Relaxed crystal structures

CuZn2GaTe4 (I-42m), relaxed in HSE06:
{"group": "I-42m", "cell": {"a": 6.111, "c": 12.14}, "sites": [["Cu", "2a", 0, 0, 0], ["Zn", "4d", 0, 0.5, 0.25], ["Ga", "2b", 0, 0, 0.5], ["Te", "8i", 0.2477, 0.2477, 0.1226]]}

Mg3ZnTe4 (P-43m), relaxed in HSE06:
{"group": "P-43m", "cell": {"a": 6.384}, "sites": [["Mg", "3c", 0, 0.5, 0.5], ["Zn", "1a", 0, 0, 0], ["Te", "4e", 0.2431, 0.2431, 0.2431]]}

Mg3ZnTe4 (I-42m), relaxed in HSE06:
{"group": "I-42m", "cell": {"a": 6.394, "c": 12.767}, "sites": [["Zn", "2a", 0, 0, 0], ["Mg", "2b", 0, 0, 0.5], ["Mg", "4d", 0, 0.5, 0.25], ["Te", "8i", 0.2417, 0.2417, 0.1216]]}
